Relaxed point defects in ScHf3C4 (I4/m)

Each is one defect in a periodic cell, named by the atoms that it adds and removes. Nearby atoms may have rearranged, and its site needn't be the most stable one. Unless it was free, the lattice is the bulk crystal's, which may come from another functional.

O in place of one C atom (C39Hf30OSc10), relaxed in r2SCAN:
80
Lattice="-10.3886 0 0 5.1943 5.1943 9.2874 0 20.7772 18.5749" pbc="T T T"
Hf -5.194 0 0
O 0 0 0
C -9.344 2.093 2.333
Hf -4.156 2.076 2.32
Hf -6.221 3.121 4.642
C -1.043 3.09 4.644
C -8.284 4.151 4.643
Hf -3.121 4.167 4.642
Sc 0 5.194 4.644
C -3.102 4.15 6.954
Hf 2.089 4.165 6.97
Sc -5.194 5.194 6.985
C 0 5.194 6.992
C -7.287 6.239 6.954
Hf -2.089 6.224 6.97
Hf -9.35 7.27 6.967
C -4.15 7.287 6.954
C -2.071 6.234 9.287
Sc 3.132 6.226 9.287
Sc -4.163 7.257 9.287
C 1.008 7.29 9.287
C -6.234 8.317 9.287
Hf -1.049 8.319 9.287
Hf -8.319 9.34 9.287
C -3.098 9.381 9.287
Hf -5.194 10.389 9.287
C 0 10.389 9.287
C -1.057 8.284 11.607
Hf 4.165 8.299 11.605
C 2.105 9.332 11.607
Hf -3.119 9.35 11.608
C -5.194 10.389 11.583
Sc 0 10.389 11.614
Hf -7.27 11.427 11.608
C -2.105 11.445 11.607
C -9.332 12.493 11.607
Hf -4.165 12.478 11.605
C 0 10.389 13.921
Hf -2.073 11.416 13.93
C 3.09 11.432 13.93
C -4.151 12.493 13.932
Hf 1.027 12.462 13.93
Hf -6.221 13.51 13.932
C -1.043 13.479 13.93
C -8.284 14.54 13.932
Hf -3.121 14.556 13.932
C -5.194 15.583 13.941
Sc 0 15.583 13.931
Sc -5.194 15.583 16.249
Hf -1.029 13.494 16.257
C 4.137 13.478 16.256
C -3.089 14.526 16.256
Hf 2.076 14.544 16.255
C 0 15.583 16.28
C -7.299 16.64 16.256
Hf -2.076 16.621 16.255
Hf -9.359 17.672 16.257
C -4.137 17.688 16.256
C -2.096 16.591 18.575
Hf 3.125 16.632 18.575
Hf -4.146 17.652 18.575
C 1.04 17.654 18.575
C -6.202 18.681 18.575
Sc -1.031 18.715 18.575
Sc -8.326 19.746 18.575
C -3.123 19.737 18.575
C -1.045 18.684 20.908
Hf 4.156 18.702 20.895
Hf -3.105 19.748 20.892
C 2.093 19.733 20.908
C -5.194 20.777 20.87
Sc 0 20.777 20.877
Hf -7.283 21.806 20.892
C -2.093 21.822 20.908
Hf -2.073 21.804 23.22
C 3.09 21.821 23.219
C -4.151 22.881 23.218
Hf 1.027 22.85 23.22
Hf -1.039 23.896 25.542
C 4.15 23.879 25.529
